Relaxed structures: P63/mcm Zr5Al3C(0001) on P-6m2 MoP(0001)

1 cell of Zr5Al3C(0001) on 7 of MoP(0001), with [11-20] along [5-4-10]; the film is strained by +3.0% and +3.0% in the plane and −3.2% along its normal. The learned potential PET-MAD placed the film on the substrate, for up to three pairs of terminations. DFT then relaxed up to 6 Å on each side of the interface, with the rest of the substrate held and the rest of the film rigid, and the same atoms of each slab alone.

The interface (15 Al, 5 C, 28 Mo, 28 P and 25 Zr atoms), relaxed in r2SCAN+rVV10:
101
Lattice="-1.6146 8.3897 0 -6.4584 -5.5932 0 0 0 38.4" pbc="T T F"
P -6.458 -3.731 6.544
P -4.843 -0.935 6.544
P -1.614 -0.935 6.544
P -6.458 1.862 6.544
P -3.228 1.862 6.544
P -4.843 4.659 6.544
P -1.614 4.659 6.544
Mo -4.844 -2.8 8.135
Mo -6.459 -0.003 8.135
Mo -3.23 -0.003 8.135
Mo -4.844 2.793 8.135
Mo -1.615 2.793 8.135
Mo -3.23 5.59 8.135
Mo -1.615 8.386 8.135
P -6.458 -3.729 9.723
P -4.844 -0.932 9.723
P -1.615 -0.932 9.723
P -6.458 1.864 9.723
P -3.229 1.864 9.723
P -4.844 4.661 9.723
P -1.614 4.661 9.723
Mo -4.844 -2.797 11.318
Mo -6.458 0 11.318
Mo -3.229 0 11.318
Mo 0 0 11.318
Mo -4.844 2.797 11.318
Mo -1.615 2.797 11.318
Mo -3.229 5.593 11.318
P -6.459 -3.729 12.901
P -4.848 -0.935 12.902
P -1.616 -0.933 12.915
P -6.45 1.869 12.904
P -3.239 1.867 12.905
P -4.846 4.649 12.903
P -1.615 4.661 12.902
Mo -4.83 -2.807 14.482
Mo -6.458 0.022 14.48
Mo -3.237 0.021 14.473
Mo -8.053 2.793 14.474
Mo -4.845 2.8 14.538
Mo -1.635 2.792 14.479
Mo -3.249 5.576 14.473
P -6.45 -3.726 16.074
P -4.858 -0.93 16.073
P -1.615 -0.937 16.067
P -1.611 4.646 16.068
P -6.416 1.866 16.203
P -3.249 1.897 16.201
P -4.864 4.622 16.204
Mo -4.915 -2.758 17.62
Mo -6.463 -0.077 17.619
Mo -3.244 -0.053 17.582
Mo -0.039 0.032 17.584
Mo -1.539 2.836 17.622
Mo -3.172 5.593 17.586
Mo -4.834 2.801 17.978
Al -5.349 -4.384 19.677
Al -4.848 0.374 19.678
Al -2.734 4.013 19.688
Zr -3.079 -2.155 19.853
Zr -1.945 0.959 19.856
Zr -1.442 6.799 19.859
Zr -6.456 -1.872 20.652
C -1.622 -0.927 21.068
Zr -4.849 2.804 21.176
Al -4.275 -3.123 22.432
Al -6.431 0.67 22.432
Al -2.206 2.477 22.441
Zr -3.421 -0.282 22.516
Zr -0.158 0.321 22.515
Zr -2.88 5.579 22.523
Zr -6.462 -1.859 23.829
C -1.609 -0.926 23.832
Zr -4.843 2.809 23.796
Al -5.496 -4.285 25.217
Zr -3.047 -2.172 25.217
Al -4.836 0.186 25.218
Zr -1.975 0.941 25.219
Al -2.579 4.115 25.218
Zr -1.431 6.844 25.217
Zr -6.457 -1.86 26.58
C -1.613 -0.927 26.578
Zr -4.841 2.803 26.579
Al -4.218 -3.181 27.917
Zr -3.402 -0.308 27.936
Zr -0.181 0.313 27.937
Al -6.43 0.742 27.918
Al -2.265 2.455 27.921
Zr -2.87 5.602 27.937
Zr -6.46 -1.86 29.307
Zr -4.844 2.807 29.306
C -1.613 -0.925 29.501
Al -5.463 -4.257 30.633
Zr -3.191 -2.294 30.576
Al -4.88 0.205 30.618
Zr -2.009 1.124 30.579
Zr -7.718 1.189 30.578
Al -2.577 4.071 30.633
C -1.616 -0.924 31.031
Zr -6.459 -1.852 31.947
Zr -4.851 2.794 31.945

The strained slab of P63/mcm Zr5Al3C(0001) alone (15 Al, 5 C and 25 Zr atoms), relaxed in r2SCAN+rVV10:
45
Lattice="-1.6146 8.3897 0 -6.4584 -5.5932 0 0 0 25.6" pbc="T T F"
Al -5.495 -4.289 6.677
Al -2.583 4.132 6.659
Zr -3.092 -2.186 6.827
Al -4.885 0.209 6.78
Zr -1.994 0.986 6.83
Zr -1.376 6.826 6.827
Zr -6.496 -1.899 7.819
Zr -4.832 2.861 7.819
C -1.611 -0.924 7.871
Al -4.23 -3.183 9.345
Al -6.41 0.739 9.307
Zr -3.404 -0.304 9.415
Zr -0.17 0.317 9.403
Al -2.273 2.468 9.354
Zr -2.861 5.597 9.4
Zr -6.45 -1.852 10.745
C -1.602 -0.928 10.703
Zr -4.843 2.797 10.749
Al -5.495 -4.285 12.114
Zr -3.047 -2.172 12.113
Al -4.835 0.186 12.115
Zr -1.974 0.941 12.115
Al -2.578 4.116 12.115
Zr -1.43 6.845 12.113
Zr -6.456 -1.859 13.476
C -1.612 -0.926 13.474
Zr -4.84 2.804 13.475
Al -4.218 -3.181 14.813
Zr -3.401 -0.307 14.832
Zr -0.181 0.314 14.833
Al -6.429 0.743 14.815
Al -2.265 2.456 14.817
Zr -2.869 5.603 14.833
Zr -6.46 -1.859 16.204
Zr -4.844 2.807 16.202
C -1.612 -0.924 16.397
Al -5.463 -4.256 17.53
Zr -3.19 -2.293 17.473
Al -4.88 0.206 17.514
Zr -2.009 1.125 17.476
Zr -7.718 1.189 17.475
Al -2.577 4.072 17.529
C -1.616 -0.924 17.927
Zr -6.458 -1.851 18.844
Zr -4.851 2.795 18.841

The interface (15 Al, 5 C, 28 Mo, 28 P and 25 Zr atoms), relaxed in r2SCAN+rVV10:
101
Lattice="-1.6146 8.3897 0 -6.4584 -5.5932 0 0 0 38.4" pbc="T T F"
P -6.458 -3.731 6.818
P -4.843 -0.935 6.818
P -1.614 -0.935 6.818
P -6.458 1.862 6.818
P -3.228 1.862 6.818
P -4.843 4.659 6.818
P -1.614 4.659 6.818
Mo -4.844 -2.8 8.409
Mo -6.459 -0.003 8.409
Mo -3.23 -0.003 8.409
Mo -4.844 2.793 8.409
Mo -1.615 2.793 8.409
Mo -3.23 5.59 8.409
Mo -1.615 8.386 8.409
P -6.458 -3.729 9.997
P -4.844 -0.932 9.997
P -1.615 -0.932 9.997
P -6.458 1.864 9.997
P -3.229 1.864 9.997
P -4.844 4.661 9.997
P -1.614 4.661 9.997
Mo -4.844 -2.797 11.593
Mo -6.458 0 11.593
Mo -3.229 0 11.593
Mo 0 0 11.593
Mo -4.844 2.797 11.593
Mo -1.615 2.797 11.593
Mo -3.229 5.593 11.593
P -6.452 -3.73 13.168
P -1.612 -0.954 13.164
P -4.837 -0.94 13.171
P -6.445 1.882 13.167
P -3.243 1.857 13.16
P -4.841 4.667 13.187
P -1.617 4.663 13.171
Mo -6.445 0.03 14.745
Mo -3.199 -0.021 14.744
Mo -1.625 2.781 14.733
Mo -4.842 -2.795 14.807
Mo -4.832 2.828 14.757
Mo -3.222 5.582 14.799
Mo -1.629 8.356 14.755
P -6.508 -3.825 16.297
P -4.817 -0.854 16.322
P -3.201 1.813 16.348
P -6.47 1.893 16.34
P -1.534 4.654 16.316
P -1.582 -0.988 16.432
P -4.872 4.712 16.509
Mo -4.831 2.675 17.82
Mo -5.47 -2.464 17.945
Mo -3.219 -0.078 17.902
Mo -1.571 2.816 17.863
Mo -6.399 0.186 18.021
Mo -2.889 5.572 17.995
Mo -1.603 8.286 18.024
C -1.483 6.524 19.218
Zr -5.233 4.984 19.334
Zr -3.257 1.897 19.752
Al -6.741 -3.976 20.147
Al -4.64 -0.609 20.177
Zr -6.417 2.101 20.617
Zr -1.083 4.617 20.623
Zr -1.541 -1.234 20.709
Al -3.903 4.092 21.421
Zr -4.726 -2.852 22.049
C -1.308 6.478 22.023
Zr -2.525 1.751 22.236
Zr -5.919 0.286 23.374
Zr -1.619 8.363 23.423
Al -2.9 -0.818 23.483
Al -5.12 3.119 23.496
Al -7.02 -2.374 23.616
Zr -2.629 5.317 23.555
Zr -4.444 -2.799 24.86
C -7.674 0.932 24.86
Zr -2.829 1.861 24.862
Al -6.698 -4.111 26.219
Zr -7.316 -0.937 26.218
Al -4.451 -0.19 26.219
Zr -6.234 2.172 26.217
Al -3.793 4.293 26.218
Zr -3.01 7.148 26.22
Zr -2.827 1.863 27.546
Zr -4.441 -2.797 27.55
C -7.671 0.93 27.591
Zr -5.897 0.317 28.921
Zr -8.025 2.777 28.919
Zr -2.634 5.294 28.919
Al -7.011 -2.503 29.006
Al -2.901 -0.718 29.009
Al -5.028 3.22 29.002
C -7.672 0.935 30.446
Zr -4.439 -2.801 30.478
Zr -2.831 1.868 30.482
Zr -1.461 -1.22 31.496
Zr -7.301 -0.996 31.494
Zr -6.182 2.224 31.495
Al -6.702 -4.112 31.563
Al -4.454 -0.185 31.567
Al -3.785 4.299 31.578

The strained slab of P63/mcm Zr5Al3C(0001) alone (15 Al, 5 C and 25 Zr atoms), relaxed in r2SCAN+rVV10:
45
Lattice="-1.6146 8.3897 0 -6.4584 -5.5932 0 0 0 25.6" pbc="T T F"
Zr -4.401 -2.819 6.759
Zr -2.79 1.821 6.759
C -7.641 0.904 7.689
Al -6.669 -4.07 8.045
Al -4.338 -0.242 8.046
Al -3.798 4.21 8.036
Zr -1.536 -1.212 8.177
Zr -7.224 -1.13 8.18
Zr -6.054 2.242 8.182
C -7.641 0.903 9.23
Zr -4.393 -2.851 9.37
Zr -2.772 1.844 9.37
Al -6.969 -2.475 10.8
Al -2.817 -0.77 10.797
Zr -5.833 0.274 10.782
Zr -7.981 2.752 10.78
Al -5.026 3.138 10.806
Zr -2.595 5.252 10.779
Zr -4.395 -2.834 12.128
C -7.625 0.897 12.127
Zr -2.78 1.826 12.129
Al -6.649 -4.146 13.486
Zr -7.267 -0.972 13.485
Al -4.402 -0.225 13.486
Zr -6.185 2.137 13.485
Al -3.744 4.258 13.485
Zr -2.961 7.113 13.487
Zr -4.392 -2.832 14.818
Zr -2.778 1.828 14.813
C -7.622 0.895 14.859
Zr -5.848 0.282 16.188
Zr -7.976 2.742 16.186
Zr -2.585 5.259 16.186
Al -6.962 -2.538 16.273
Al -2.851 -0.753 16.276
Al -4.979 3.185 16.269
Zr -4.39 -2.836 17.746
C -7.623 0.9 17.713
Zr -2.781 1.833 17.75
Al -6.653 -4.147 18.831
Zr -7.252 -1.031 18.762
Al -4.405 -0.22 18.834
Zr -6.133 2.189 18.762
Al -3.736 4.264 18.845
Zr -3.026 7.134 18.764

The interface (15 Al, 5 C, 28 Mo, 28 P and 25 Zr atoms), relaxed in r2SCAN+rVV10:
101
Lattice="-1.6146 8.3897 0 -6.4584 -5.5932 0 0 0 38.4" pbc="T T F"
Mo -6.457 -5.592 6.781
Mo -4.842 -2.796 6.781
Mo -6.457 0.001 6.781
Mo -3.228 0.001 6.781
Mo -4.842 2.797 6.781
Mo -1.613 2.797 6.781
Mo -3.228 5.594 6.781
P -6.458 -3.727 8.209
P -4.843 -0.93 8.209
P -1.614 -0.93 8.209
P -6.458 1.867 8.209
P -3.228 1.866 8.209
P -4.843 4.663 8.209
P -1.614 4.663 8.209
Mo -4.844 -2.796 9.875
Mo -6.458 0 9.875
Mo -3.229 0 9.875
Mo 0 0 9.875
Mo -4.844 2.797 9.875
Mo -1.614 2.797 9.875
Mo -3.229 5.593 9.875
P -6.458 -3.729 11.454
P -4.844 -0.932 11.454
P -1.615 -0.932 11.454
P -6.458 1.864 11.454
P -3.229 1.864 11.454
P -4.844 4.661 11.454
P -1.615 4.661 11.454
Mo -4.851 -2.8 13.057
Mo -6.464 0.006 13.061
Mo -3.226 0.005 13.056
Mo -8.067 2.796 13.057
Mo -4.842 2.807 13.06
Mo -1.612 2.804 13.06
Mo -3.226 5.589 13.061
P -1.613 -0.95 14.626
P -4.86 -0.924 14.624
P -3.211 1.876 14.628
P -6.475 -3.741 14.657
P -6.439 1.861 14.655
P -4.847 4.682 14.655
P -1.613 4.662 14.652
Mo -4.87 -2.759 16.219
Mo -6.471 -0.016 16.243
Mo -3.234 0.001 16.2
Mo -4.801 2.808 16.223
Mo -1.632 2.824 16.243
Mo -3.202 5.599 16.245
Mo -1.63 8.353 16.216
P -6.482 -3.78 17.738
P -6.404 1.875 17.74
P -4.878 4.712 17.745
P -4.8 -0.876 17.8
P -1.69 -0.91 17.803
P -3.213 1.795 17.8
P -1.615 4.664 17.99
Zr -5.076 -2.774 19.628
Al -5.985 0.318 19.616
Al -1.57 2.226 19.611
Zr -7.987 2.57 19.624
Zr -4.71 2.981 19.628
Al -3.755 5.845 19.631
Zr -3.235 0 20.077
Zr -1.616 4.664 20.747
C -6.468 3.725 20.809
Al -5.465 -1.227 22.127
Al -3.18 2.533 22.108
Al -2.678 7.068 22.115
Zr -6.634 -4.014 22.249
Zr -6.128 1.841 22.241
Zr -5 4.944 22.25
Zr -3.229 0.002 23.491
Zr -1.625 4.647 23.539
C -6.459 3.716 23.572
Zr -5.207 -2.803 24.958
Al -5.811 0.371 24.957
Al -1.609 2.035 24.957
Zr -7.894 2.474 24.955
Zr -4.663 3.1 24.956
Al -3.884 5.954 24.956
Zr -3.23 -0.01 26.319
C -6.459 3.719 26.316
Zr -1.614 4.652 26.318
Zr -6.634 -4.051 27.675
Al -5.497 -1.288 27.659
Zr -6.102 1.858 27.675
Al -3.203 2.591 27.657
Zr -5.028 4.959 27.675
Al -2.606 7.058 27.655
Zr -3.234 -0.011 29.046
Zr -1.618 4.656 29.044
C -6.46 3.721 29.239
Zr -5.241 -2.62 30.318
Zr -4.492 3.038 30.317
Zr -1.579 7.945 30.315
Al -5.809 0.327 30.371
Al -1.653 2.055 30.357
Al -3.851 5.982 30.372
C -6.463 3.722 30.77
Zr -3.232 -0.002 31.686
Zr -1.625 4.643 31.684
